Relaxed surfaces of Ba3SiO (Pnma)

Miller indices refer to the conventional cell with roughly a = 7.6 Å, b = 10.7 Å, c = 7.5 Å. A slab's termination, or an adsorbate's site, needn't be the most stable one. Unless it was free, the lattice is the bulk crystal's, which may come from another functional.

A (121) slab (60 Ba, 20 O and 20 Si atoms), relaxed in r2SCAN+rVV10:
100
Lattice="10.6612 0 0 -0.0958 15.0969 0 0 0 34.2348" pbc="T T F"
Ba 7.904 4.491 8.214
Ba 2.592 6.887 8.217
Ba 8.069 12.02 8.24
Ba 2.547 14.424 8.239
Ba 5.355 9.377 9.314
Ba 5.406 1.611 9.55
O 2.721 1.459 9.601
Ba 0.053 2.225 9.554
O 8.029 2.348 9.598
O 2.727 9.037 9.595
O 7.961 9.884 9.619
Si -0.018 5.679 9.713
Si 5.339 5.793 9.811
Ba 0.015 9.473 9.773
Si 5.39 13.248 9.792
Si 0.05 13.117 9.885
Ba 2.978 3.901 11.121
Ba 7.924 7.423 11.116
Ba 2.84 11.49 11.075
Ba 8.235 14.979 11.108
Ba 2.89 7.774 11.847
Ba 7.695 11.166 11.84
Ba 2.425 0.219 11.856
Ba 7.762 3.577 11.859
Ba 0.04 5.6 12.964
Si 10.628 2.054 13.117
Si 5.219 1.95 13.236
Si 0.169 9.406 13.286
Ba -0.001 12.75 13.334
Ba 5.317 13.698 13.306
O 2.687 5.588 13.378
O 8.057 5.792 13.36
Si 5.449 9.348 13.396
O 2.648 13.126 13.374
O 7.99 13.356 13.362
Ba 5.363 5.743 13.689
Ba 2.427 3.445 14.9
Ba 8.293 7.955 14.868
Ba 3.027 11.018 14.896
Ba 8.541 0.316 14.954
Ba 2.292 7.301 15.512
Ba 8.324 4.144 15.565
Ba 7.656 11.704 15.577
Ba 2.372 14.743 15.618
Ba 5.409 1.861 16.572
Si 5.224 13.387 17
O 2.737 1.923 17.117
O 8.068 1.923 17.117
Si 5.564 5.641 17.127
Ba 5.359 8.961 17.097
O 2.689 9.471 17.117
O 8.02 9.471 17.117
Ba 0.02 9.981 17.138
Si 10.476 13.302 17.108
Si 0.154 5.556 17.235
Ba 0.065 1.984 17.663
Ba 3.006 4.199 18.617
Ba 8.383 7.239 18.658
Ba 3.086 11.641 18.722
Ba 7.715 14.798 18.67
Ba 3.047 0.401 19.334
Ba 7.594 3.53 19.281
Ba 2.351 7.924 19.338
Ba 7.746 10.987 19.367
Ba 0.015 13.2 20.546
Si 10.591 9.595 20.839
Ba 0.062 5.245 20.929
O 8.05 5.587 20.872
O 2.73 5.817 20.861
Ba 5.379 6.192 20.901
Si 5.21 9.536 20.949
O 7.982 13.151 20.874
O 2.692 13.354 20.857
Si 0.255 1.896 20.999
Si 5.508 1.791 21.118
Ba 5.339 13.342 21.271
Ba 8.374 0.268 22.376
Ba 3.049 3.626 22.379
Ba 8.345 7.777 22.395
Ba 2.489 11.168 22.388
Ba 7.805 3.964 23.126
Ba 8.116 11.519 23.119
Ba 2.401 15.041 23.114
Ba 2.539 7.453 23.16
Si 5.328 5.825 24.35
Si -0.012 5.694 24.443
Si 0.039 13.15 24.423
Ba 5.363 9.47 24.462
Si 5.397 13.263 24.522
O 8.106 1.497 24.636
O 2.753 2.387 24.634
O 8.079 9.058 24.616
O 2.651 9.906 24.64
Ba 5.421 1.62 24.681
Ba 0.069 2.234 24.685
Ba 0.023 9.565 24.921
Ba 2.831 4.518 25.996
Ba 7.97 6.923 25.995
Ba 2.787 12.055 26.018
Ba 8.135 14.452 26.021

A (120) slab (60 Ba, 20 O and 20 Si atoms), relaxed in r2SCAN+rVV10:
100
Lattice="7.5046 0 0 0 18.5373 0 0 0 37.2666" pbc="T T F"
Ba 1.085 16.698 7.969
Ba 6.304 7.566 8.081
Ba 4.224 14.224 8.944
Ba 3.255 4.985 8.97
O 0.107 9.286 9.135
Ba 1.912 10.951 9.056
Si 7.472 13.794 9.095
O 7.497 18.508 9.106
Si 7.504 4.73 9.272
Ba 5.826 1.849 9.368
Ba 1.878 1.298 10.188
Ba 5.872 10.819 10.3
O 3.739 3.232 10.805
O 3.719 12.441 10.799
Si 3.439 16.947 10.769
Si 4.085 7.892 10.9
Ba 0.762 7.765 11.101
Ba 6.748 17.063 11.097
Ba 1.703 13.965 11.73
Ba 5.503 5 11.91
Ba 1.632 4.246 12.329
Ba 5.486 13.797 12.542
Ba 3.224 10.708 12.97
Si 0.015 1.424 13.067
Ba 4.287 1.645 13.149
O 0.065 6.197 13.288
Si 7.455 10.983 13.315
O 7.452 15.46 13.264
Ba 2.084 17.064 13.763
Ba 5.856 8.148 14.044
Ba 2.129 7.274 14.589
Ba 5.854 16.962 14.784
O 3.74 0.047 15.304
Si 3.685 4.44 15.27
O 3.743 9.304 15.307
Ba 0.554 13.862 15.338
Ba 6.948 4.753 15.465
Si 3.83 14.123 15.462
Ba 1.639 1.616 15.948
Ba 5.34 11.28 16.23
Ba 1.596 10.429 16.571
Ba 5.381 1.538 16.888
Si 0.081 7.582 17.434
Ba 3.197 16.941 17.483
O 0.013 3.095 17.553
Ba 4.301 7.887 17.638
O 7.481 12.378 17.55
Si 7.425 17.179 17.686
Ba 2.145 4.672 18.186
Ba 5.848 14.354 18.438
Ba 2.096 13.507 18.829
Ba 5.897 4.653 19.08
Ba 0.549 1.438 19.628
Si 3.673 10.683 19.58
O 3.766 6.229 19.714
O 3.729 15.484 19.716
Si 3.834 1.743 19.833
Ba 6.95 10.92 19.784
Ba 1.629 7.786 20.379
Ba 5.349 17.433 20.696
Ba 1.588 16.582 21.036
Ba 5.391 7.709 21.319
Ba 3.196 4.572 21.802
Si 0.078 13.739 21.805
Ba 4.306 14 21.928
O 7.495 0.021 21.96
Si 7.437 4.884 21.996
O 7.493 9.278 21.963
Ba 2.102 10.9 22.482
Ba 5.881 2.05 22.677
Ba 2.104 1.177 23.223
Ba 5.836 10.798 23.504
O 3.817 3.128 23.978
O 3.7 12.402 24.003
Si 3.703 16.879 23.951
Ba 0.534 7.679 24.117
Si 3.768 7.901 24.199
Ba 6.976 17.154 24.297
Ba 1.734 14.065 24.725
Ba 5.384 5.078 24.938
Ba 1.75 4.324 25.357
Ba 5.455 13.897 25.536
Ba 4.515 1.56 26.166
Ba 2.996 10.799 26.17
Si 0.333 1.432 26.367
O 7.491 6.092 26.462
Si 7.191 10.914 26.498
O 7.472 15.421 26.467
Ba 2.12 17.043 26.966
Ba 5.63 8.026 27.078
Ba 2.074 7.475 27.898
Si 3.751 4.595 27.995
O 3.86 0.039 28.132
O 3.745 9.354 28.16
Si 3.72 14.068 28.172
Ba 5.664 16.91 28.21
Ba 7.007 4.34 28.296
Ba 0.472 13.638 28.323
Ba 2.551 1.759 29.186
Ba 4.837 11.164 29.298

A (302) slab (60 Ba, 20 O and 20 Si atoms), relaxed in r2SCAN+rVV10 with the first 38 atoms held:
100
Lattice="10.6895 0 0 0 27.1338 0 0 0 26.6048" pbc="T T F"
Ba 2.672 10.854 11.419
Si 2.672 23.84 11.438
Ba 5.75 21.652 11.664
Ba 10.285 21.652 11.664
Ba 2.672 4.724 11.859
Ba 0.405 7.8 12.089
Ba 4.94 7.8 12.089
Si 8.017 18.868 12.106
O 0 5.114 12.255
O 5.345 5.114 12.255
Ba 5.75 2.428 12.422
Ba 10.285 2.428 12.422
Si 2.672 18.493 12.404
Ba 8.017 5.503 12.652
Ba 0.405 15.709 12.846
Ba 4.94 15.709 12.846
Si 8.017 13.521 13.073
Ba 8.017 26.507 13.091
O 0 27.021 13.302
O 5.345 27.021 13.302
Ba 2.672 0.401 13.514
Si 2.672 13.387 13.532
Ba 5.75 11.199 13.759
Ba 10.285 11.199 13.759
Ba 2.672 21.405 13.953
Si 8.017 8.415 14.201
Ba 0.405 24.48 14.183
Ba 4.94 24.48 14.183
O 0 21.794 14.35
O 5.345 21.794 14.35
Si 2.672 8.04 14.498
Ba 5.75 19.108 14.516
Ba 10.285 19.108 14.516
Ba 8.017 22.184 14.746
Ba 0.405 5.256 14.941
Ba 4.94 5.256 14.941
Si 8.017 3.068 15.167
Ba 8.017 16.053 15.186
Ba 4.58 1.349 8.009
O 5.519 26.257 8.303
Ba 7.926 26.527 8.409
Ba 0.4 9.314 8.643
Ba 4.934 9.376 8.623
Si 2.695 12.169 8.584
Ba 5.177 23.645 8.551
Ba 8.277 21.017 8.797
O 5.127 21.037 9.28
O 10.62 20.581 9.373
Ba 2.466 21.224 9.395
Ba 10.368 4.851 9.484
Ba 5.759 5.075 9.545
Si 8.106 7.29 9.644
Ba 2.696 15.284 9.568
Si 2.696 7.208 9.694
Ba 5.153 18.376 10.01
Si 7.861 2.165 10.073
Ba 5.527 12.925 10.111
Ba 10.497 12.916 10.06
Ba 0.153 18.17 10.076
O 0.059 15.495 10.326
O 5.29 15.628 10.31
Si 2.624 1.755 10.53
Ba 7.976 15.791 10.628
Si 7.913 23.983 10.65
Ba 0.499 26.216 10.655
Ba 4.878 26.267 10.861
O 0.007 10.383 11.049
O 5.349 10.396 11.034
Ba 8.023 9.998 11.197
Ba 2.678 16.91 15.407
O 0.004 16.512 15.571
O 5.352 16.525 15.556
Ba 10.222 0.641 15.744
Ba 5.843 0.692 15.95
Si 2.569 2.925 15.954
Ba 2.632 11.117 15.976
Si 7.968 25.153 16.075
O 10.634 11.28 16.295
O 5.404 11.413 16.279
Ba 5.497 8.738 16.529
Ba 0.182 13.983 16.494
Ba 5.152 13.992 16.545
Si 2.516 24.743 16.532
Ba 10.498 8.532 16.595
Si 8.041 19.7 16.911
Ba 8.041 11.624 17.037
Si 2.761 19.618 16.961
Ba 0.414 21.833 17.06
Ba 5.023 22.057 17.121
Ba 7.81 5.684 17.209
O 5.275 6.327 17.231
O 10.472 5.871 17.325
Ba 2.932 5.891 17.808
Si 8.039 14.739 18.021
Ba 10.279 17.532 17.982
Ba 5.744 17.594 17.962
Ba 10.522 3.263 18.054
Ba 2.582 0.381 18.196
O 0.175 0.651 18.302
Ba 9.925 25.559 18.596

A (112) slab (48 Ba, 16 O and 16 Si atoms), relaxed in r2SCAN+rVV10 with the first 30 atoms held:
80
Lattice="13.0999 0 0 -4.3455 14.4583 0 0 0 28.2122" pbc="T T F"
Ba 10.855 7.368 11.655
O 0 5.843 11.944
O -2.173 13.072 11.944
Ba 2.245 4.318 12.233
Ba -0.057 11.391 12.328
Ba 3.745 0.752 12.537
Ba 7.166 8.024 12.511
Si 8.862 4.644 12.587
Ba 9.634 1.421 12.738
Si 6.426 11.555 12.78
Ba 1.277 7.893 13.197
O 4.361 3.202 13.547
O 2.189 10.431 13.547
Ba 3.1 12.969 13.898
Si -2.049 9.308 14.315
Ba -0.912 4.983 14.357
Si -0.14 1.76 14.508
Ba 4.977 5.653 14.558
Ba -2.789 12.839 14.584
Ba 4.434 9.471 14.767
Ba 6.478 2.087 14.862
O 8.723 0.561 15.151
O 6.55 7.791 15.151
Ba 6.622 13.495 15.44
Ba 8.666 6.11 15.535
Ba 2.789 2.743 15.718
Ba 8.122 9.929 15.744
Si 0.14 13.821 15.794
Ba 0.912 10.598 15.945
Si 2.049 6.274 15.988
Ba -0.408 1.389 8.002
Ba 10.354 8.911 8.095
Ba 2.244 11.751 8.217
Ba 5.318 1.556 8.318
Si 10.82 5.42 8.446
Ba 4.253 5.043 8.477
Si 8.51 12.485 8.61
Ba 6.536 9.897 8.818
Ba 8.935 2.687 8.933
O 6.341 3.763 8.891
O 4.365 11.114 9.048
Ba -1.58 13.139 9.308
Ba 0.716 6.643 9.389
Ba 7.892 6.107 9.517
Si 2.385 2.344 9.607
Si -0.051 9.783 9.65
Ba 5.505 13.312 9.926
O 10.986 1.388 10.078
O 8.677 8.509 10.174
Ba 11.877 3.756 10.885
Si 2.301 14.412 10.896
Si 4.354 6.794 11.228
Ba 3.505 10.04 11.189
Ba 9.35 10.83 11.364
Ba 0.004 0.126 11.525
Ba 5.971 3.534 11.491
Ba 9.974 2.635 16.321
O 10.877 5.14 16.909
O 8.65 12.36 16.922
Ba -1.187 7.639 17.117
Ba 3.548 14.121 17.452
Si 4.212 10.907 17.588
Si 6.737 3.667 17.709
Ba 0.671 0.279 17.79
Ba 5.916 7.682 18.025
Ba -0.005 3.82 18.074
O 2.156 2.492 18.18
O 0.154 10.077 18.322
Ba -2.174 11.016 18.321
Ba 4.432 1.013 18.617
Si 9.062 8.451 18.562
Ba 2.27 8.255 18.661
Si 10.804 0.989 18.899
Ba 7.027 11.88 18.98
Ba 3.82 4.62 19.077
Ba 9.411 5.28 19.095
O 4.071 6.894 19.431
Ba 1.6 11.863 19.566
O 2.118 14.331 19.649
Ba 7.954 1.598 20.445

A (201) slab (48 Ba, 16 O and 16 Si atoms), relaxed in r2SCAN+rVV10 with the first 32 atoms held:
80
Lattice="10.6895 0 0 0 16.8113 0 0 0 29.2959" pbc="T T F"
Ba 0.405 0.415 12.382
Ba 4.94 0.415 12.382
Ba 0.405 9.284 12.616
Ba 4.94 9.284 12.616
Ba 2.672 6.204 12.771
Si 8.017 15.083 12.88
O 0 6.639 13.116
O 5.345 6.639 13.116
Si 2.672 15.007 13.352
Ba 8.017 7.075 13.461
Ba 5.75 3.995 13.616
Ba 10.285 3.995 13.616
Ba 5.75 12.864 13.85
Ba 10.285 12.864 13.85
Si 8.017 10.157 14.635
Ba 8.017 1.048 14.661
O 0 1.584 14.806
O 5.345 1.584 14.806
Ba 2.672 2.12 14.952
Si 2.672 9.822 14.977
Ba 0.405 7.115 15.763
Ba 4.94 7.115 15.763
Ba 0.405 15.984 15.997
Ba 4.94 15.984 15.997
Ba 2.672 12.904 16.152
Si 8.017 4.972 16.26
O 0 13.34 16.496
O 5.345 13.34 16.496
Si 2.672 4.896 16.733
Ba 8.017 13.775 16.841
Ba 5.75 10.695 16.996
Ba 10.285 10.695 16.996
Ba 8.017 5.338 8.005
Ba 2.672 5.589 8.192
O 0.035 4.937 8.358
O 5.31 4.937 8.358
Si 2.672 13.104 8.669
Ba 0.419 10.423 8.928
Ba 4.925 10.423 8.928
Ba 2.672 16.365 9.206
Ba 0.156 2.662 9.31
Ba 5.189 2.662 9.31
Si 8.017 8.451 9.812
O 0.056 16.684 9.89
O 5.289 16.684 9.89
Ba 8.017 0.146 10.12
Ba 5.484 14.095 10.086
Ba 10.55 14.095 10.086
Si 2.672 8.327 10.156
Ba 5.605 6.361 10.438
Ba 10.43 6.361 10.438
Si 8.017 3.325 11.159
O 0 11.67 11.343
O 5.345 11.67 11.343
Ba 8.017 11.216 11.423
Si 2.672 3.132 11.488
Ba 2.672 12.095 11.691
Ba 5.782 2.798 17.175
Ba 10.253 2.798 17.175
Ba 8.017 7.903 17.889
Si 8.017 0.161 18.056
Ba 2.672 8.64 18.123
O 5.348 8.222 18.279
O 10.687 8.222 18.279
Si 2.672 16.741 18.425
Ba 0.351 13.619 19.218
Ba 4.993 13.619 19.218
Si 8.017 11.53 19.303
Si 2.672 11.473 19.426
Ba 2.672 3.065 19.469
Ba 0.093 5.882 19.486
Ba 5.252 5.882 19.486
O 5.435 3.11 19.764
O 10.599 3.11 19.764
Ba 5.559 0.687 20.222
Ba 10.476 0.687 20.222
Ba 8.017 3.65 20.471
Ba 5.757 9.54 20.638
Ba 10.277 9.54 20.638
Si 8.017 6.847 20.932

A (201) slab (48 Ba, 16 O and 16 Si atoms), relaxed in r2SCAN+rVV10:
80
Lattice="10.6895 0 0 0 16.9022 0 0 0 29.3215" pbc="T T F"
Ba 7.736 0.45 7.695
O 5.853 1.494 8.331
Si 7.969 10.287 8.581
Ba 7.899 7.046 8.727
Ba 10.292 12.917 8.832
Ba 5.686 12.88 8.879
Ba 5.667 3.801 9.118
Ba 10.531 4.213 9.221
O 5.495 6.628 9.729
O 10.539 6.606 9.697
Ba 2.854 6.463 9.957
Si 2.501 14.753 10.05
Si 7.996 15.031 9.979
Ba 4.658 0.314 10.116
Ba 10.663 9.227 10.06
Ba 0.405 0.283 10.265
Ba 5.422 9.238 10.352
Si 2.648 3.357 11.066
O 10.653 11.674 11.252
O 5.356 11.752 11.301
Si 8.153 3.527 11.433
Ba 2.66 11.93 11.383
Ba 8.03 11.469 11.682
Ba 5.973 6.059 12.223
Ba 10.226 6.252 12.291
Ba 7.944 0.341 12.448
Ba 10.431 14.138 12.417
Ba 5.592 14.199 12.439
Si 2.704 8.373 12.668
O 0.012 16.86 12.823
O 5.299 16.888 12.927
Ba 2.676 16.333 13.213
Si 7.986 8.518 13.267
Ba 0.379 2.601 13.436
Ba 4.911 2.572 13.397
Ba 0.373 10.486 13.765
Ba 4.946 10.566 13.863
Ba 2.707 5.585 14.392
Si 2.638 13.231 14.523
O 5.37 4.966 14.649
O 0.025 5.03 14.672
Si 7.983 13.668 14.799
Ba 8.052 4.412 14.929
Ba 10.291 16.332 15.458
Ba 5.717 16.413 15.557
Ba 5.724 7.396 15.886
Ba 10.255 7.424 15.924
Si 2.641 1.479 16.054
Ba 8.021 10.565 16.109
O 10.644 10.011 16.394
O 5.357 10.038 16.499
Si 8.049 1.623 16.653
Ba 2.599 9.655 16.874
Ba 0.247 12.7 16.883
Ba 5.086 12.761 16.904
Ba 4.881 3.744 17.03
Ba 0.628 3.937 17.098
Ba 2.685 15.43 17.639
Si 2.808 6.47 17.888
Ba 8.004 14.969 17.939
O 0.011 15.146 18.021
O 5.308 15.225 18.069
Si 7.993 6.639 18.255
Ba 0.077 0.758 18.97
Ba 5.749 9.713 19.056
Ba 10.003 9.683 19.206
Ba 5.318 0.769 19.261
Si 2.651 11.867 19.343
Si 7.846 12.146 19.272
Ba 8.199 3.534 19.365
O 0.15 3.369 19.593
O 5.194 3.391 19.624
Ba 5.187 5.783 20.101
Ba 0.322 6.195 20.203
Ba 0.341 14.018 20.443
Ba 4.947 13.981 20.49
Ba 2.554 2.951 20.594
Si 2.624 16.612 20.741
O 0.508 8.502 20.99
Ba 2.391 9.546 21.627

A (201) slab (72 Ba, 24 O and 24 Si atoms), relaxed in r2SCAN+rVV10:
120
Lattice="10.6895 0 0 0 16.9022 0 0 0 36.0459" pbc="T T F"
Ba 7.831 0.748 7.976
O 5.784 1.587 8.376
Si 8.001 10.29 8.506
Ba 5.713 13.012 8.843
Ba 10.303 12.977 8.826
Ba 5.479 3.883 9.101
Ba 7.954 7.02 9.062
Ba 10.651 4.234 9.198
O 10.655 6.635 9.751
O 5.449 6.748 9.754
Ba 5.199 9.366 9.827
Ba 0.094 9.299 9.876
Si 2.532 14.72 10.016
Si 8.018 15.088 10.007
Ba 4.641 0.311 10.141
Ba 2.78 6.535 10.096
Ba 0.438 0.215 10.302
Si 2.638 3.368 11.088
Si 8.144 3.548 11.236
O 10.656 11.644 11.201
O 5.354 11.713 11.171
Ba 2.662 11.946 11.445
Ba 8.008 11.319 11.562
Ba 5.841 6.166 12.235
Ba 10.306 6.238 12.319
Ba 5.66 14.174 12.427
Ba 7.95 0.391 12.503
Ba 10.351 14.106 12.45
Si 2.697 8.317 12.823
O 0.021 16.807 12.848
O 5.309 16.832 12.937
Si 8.028 8.424 13.272
Ba 2.678 16.269 13.297
Ba 0.389 2.534 13.425
Ba 4.898 2.52 13.428
Ba 0.306 10.441 13.698
Ba 5.054 10.476 13.687
Ba 2.689 5.47 14.528
Si 2.661 13.212 14.571
O 5.365 4.921 14.663
O 10.684 4.932 14.687
Ba 8.023 4.415 14.773
Si 7.993 13.57 14.868
Ba 5.774 16.288 15.586
Ba 10.24 16.279 15.56
Ba 5.75 7.371 15.846
Ba 10.292 7.362 15.907
Si 2.673 1.556 16.076
Ba 8.018 10.489 16.084
O 5.354 10.029 16.324
O 10.683 10.026 16.341
Si 8.018 1.64 16.524
Ba 2.678 9.634 16.625
Ba 0.354 12.697 16.842
Ba 4.975 12.698 16.849
Ba 4.983 3.75 17.047
Ba 0.383 3.759 17.057
Si 2.665 6.531 17.835
Ba 2.662 15.629 17.817
O 5.333 15.109 18.043
O 10.678 15.122 18.003
Si 8.01 6.798 18.21
Ba 8.007 14.601 18.229
Ba 5.728 9.569 18.989
Ba 10.328 9.578 18.999
Ba 5.699 0.631 19.204
Ba 10.32 0.631 19.197
Ba 8.023 3.695 19.421
Si 2.673 11.689 19.522
O 0.009 3.299 19.722
O 5.338 3.302 19.705
Ba 2.673 2.839 19.962
Si 8.018 11.772 19.97
Ba 4.948 5.967 20.139
Ba 0.405 5.957 20.2
Ba 0.429 13.943 20.46
Ba 4.895 13.951 20.486
Si 2.648 16.661 21.178
Ba 2.678 8.914 21.272
O 0.021 8.407 21.383
O 5.339 8.396 21.359
Si 8.006 0.116 21.475
Ba 8.034 7.858 21.518
Ba 5.65 2.887 22.348
Ba 10.399 2.852 22.359
Ba 5.734 10.794 22.621
Ba 10.242 10.808 22.618
Ba 8.022 13.961 22.749
Si 2.683 4.904 22.774
O 10.654 13.399 23.109
Si 8.041 5.011 23.223
O 5.365 13.424 23.198
Ba 2.606 12.938 23.543
Ba 0.315 16.057 23.619
Ba 5.006 16.125 23.596
Ba 4.962 7.09 23.726
Ba 0.496 7.162 23.81
Ba 2.663 2.009 24.484
Ba 8.007 1.382 24.601
O 5.311 1.684 24.845
Si 2.799 9.78 24.81
O 0.009 1.615 24.874
Si 7.983 9.961 24.958
Ba 5.783 13.114 25.744
Ba 9.985 13.017 25.905
Ba 8.124 6.794 25.95
Si 2.674 15.143 26.039
Si 7.876 15.51 26.03
Ba 5.439 4.029 26.169
Ba 10.544 3.962 26.219
O 0.104 6.581 26.292
O 5.31 6.694 26.295
Ba 5.306 9.095 26.848
Ba 0.134 9.445 26.945
Ba 2.609 6.309 26.984
Ba 0.368 0.316 27.203
Ba 4.959 0.351 27.22
Si 2.656 3.038 27.54
O 0.44 11.742 27.67
Ba 2.486 12.58 28.07

A (201) slab (48 Ba, 16 O and 16 Si atoms), relaxed in r2SCAN+rVV10:
80
Lattice="10.6895 0 0 0 16.8113 0 0 0 29.3214" pbc="T T F"
Ba 2.904 16.1 7.763
O 4.852 15.133 8.316
Si 2.708 6.424 8.557
Ba 0.394 3.788 8.836
Ba 2.767 9.667 8.848
Ba 4.989 3.783 8.868
Ba 5.093 12.835 9.09
Ba 0.127 12.464 9.198
O 5.213 10.001 9.723
O 0.081 10.068 9.717
Ba 10.623 7.438 9.94
Si 2.686 1.677 9.982
Si 8.169 2.011 10.027
Ba 5.451 7.393 10.04
Ba 7.889 10.231 10.021
Ba 6.015 16.354 10.1
Ba 10.271 16.396 10.262
Si 8.055 13.348 11.031
O 0.04 5.077 11.244
O 5.334 5.007 11.269
Ba 8.035 4.801 11.428
Si 2.553 13.114 11.354
Ba 2.675 5.369 11.636
Ba 4.777 10.532 12.229
Ba 0.43 10.419 12.307
Ba 0.302 2.612 12.436
Ba 5.064 2.55 12.436
Ba 2.733 16.297 12.479
Si 7.979 8.36 12.726
O 10.67 16.708 12.82
O 5.378 16.679 12.91
Ba 8.007 0.428 13.19
Ba 5.775 14.086 13.348
Si 2.678 8.237 13.361
Ba 10.302 14.075 13.406
Ba 5.694 6.196 13.809
Ba 10.341 6.258 13.761
Si 8.049 3.502 14.524
Ba 7.99 11.143 14.474
O 5.326 11.716 14.642
O 10.671 11.674 14.679
Si 2.705 3.077 14.797
Ba 2.645 12.247 14.848
Ba 0.35 0.382 15.512
Ba 4.997 0.321 15.561
Ba 4.957 9.315 15.916
Ba 0.431 9.304 15.974
Si 8.023 15.153 15.961
Ba 2.662 6.151 16.132
O 0.034 6.711 16.412
O 5.326 6.682 16.502
Si 2.634 15.031 16.596
Ba 8.077 7.093 16.842
Ba 5.647 3.967 16.886
Ba 10.409 4.029 16.885
Ba 5.775 12.971 17.014
Ba 10.121 12.858 17.093
Ba 8.02 1.21 17.686
Ba 2.69 1.778 17.894
Si 7.898 10.276 17.968
O 5.385 1.502 18.078
O 10.679 1.571 18.052
Si 2.71 10.042 18.29
Ba 4.926 6.994 19.059
Ba 0.67 7.036 19.221
Si 2.824 4.568 19.294
Si 8.03 4.902 19.34
Ba 2.544 13.159 19.3
Ba 0.106 15.997 19.281
Ba 5.278 15.952 19.381
O 5.425 13.322 19.604
O 10.558 13.389 19.598
Ba 5.471 10.926 20.124
Ba 10.438 10.556 20.231
Ba 5.739 2.791 20.486
Ba 10.334 2.796 20.453
Ba 8.112 13.723 20.473
Si 8.053 0.155 20.764
O 10.197 8.257 21.005
Ba 8.248 7.29 21.558

A (201) slab (48 Ba, 16 O and 16 Si atoms), relaxed in r2SCAN+rVV10:
80
Lattice="10.6895 0 0 0 16.8113 0 0 0 29.3214" pbc="T T F"
Ba 2.964 16.216 7.638
O 4.843 15.18 8.306
Si 2.71 6.429 8.569
Ba 0.394 3.803 8.824
Ba 2.769 9.682 8.784
Ba 5.002 3.831 8.872
Ba 5.027 12.877 9.092
Ba 0.157 12.489 9.207
O 0.14 10.085 9.694
O 5.204 10.065 9.722
Si 2.692 1.703 9.972
Si 8.183 1.998 10.034
Ba 10.651 7.466 9.979
Ba 7.853 10.26 9.964
Ba 6.012 16.355 10.103
Ba 5.344 7.455 10.226
Ba 10.289 16.373 10.245
Si 8.045 13.355 11.053
O 0.033 5.066 11.24
O 5.332 4.99 11.287
Ba 8.03 4.805 11.4
Si 2.547 13.135 11.421
Ba 2.659 5.306 11.653
Ba 4.747 10.605 12.226
Ba 0.453 10.43 12.29
Ba 5.077 2.547 12.439
Ba 0.278 2.6 12.416
Ba 2.738 16.316 12.451
Si 7.983 8.341 12.664
O 10.681 16.704 12.813
O 5.382 16.684 12.924
Ba 8.012 0.411 13.191
Si 2.703 8.211 13.308
Ba 5.773 14.099 13.377
Ba 10.312 14.073 13.416
Ba 5.716 6.175 13.843
Ba 10.331 6.243 13.759
Ba 7.987 11.128 14.414
Si 8.045 3.5 14.526
O 5.324 11.727 14.651
O 10.668 11.663 14.67
Si 2.7 3.079 14.795
Ba 2.642 12.262 14.907
Ba 0.371 0.403 15.478
Ba 4.986 0.336 15.562
Ba 0.428 9.291 15.944
Ba 4.967 9.317 15.905
Si 8.048 15.179 16.014
Ba 2.667 6.167 16.131
O 0.037 6.706 16.398
O 5.336 6.686 16.508
Si 2.638 15.049 16.658
Ba 5.622 3.979 16.906
Ba 10.421 4.032 16.882
Ba 8.082 7.074 16.87
Ba 5.797 12.96 17.032
Ba 10.091 12.785 17.095
Ba 8.004 1.273 17.668
Ba 2.685 1.774 17.922
Si 7.892 10.255 17.9
O 10.677 1.588 18.034
O 5.378 1.513 18.081
Si 2.7 10.035 18.269
Ba 4.944 7.017 19.076
Ba -0.001 15.935 19.096
Ba 0.668 7.035 19.219
Si 2.839 4.581 19.287
Si 8.037 4.876 19.349
Ba 5.306 15.924 19.343
Ba 2.508 13.13 19.358
O 5.485 13.305 19.627
O 10.549 13.325 19.599
Ba 5.501 10.901 20.114
Ba 10.372 10.513 20.229
Ba 10.347 2.747 20.449
Ba 5.739 2.776 20.497
Ba 8.114 13.708 20.538
Si 8.055 0.15 20.753
O 10.187 8.21 21.016
Ba 8.309 7.174 21.683
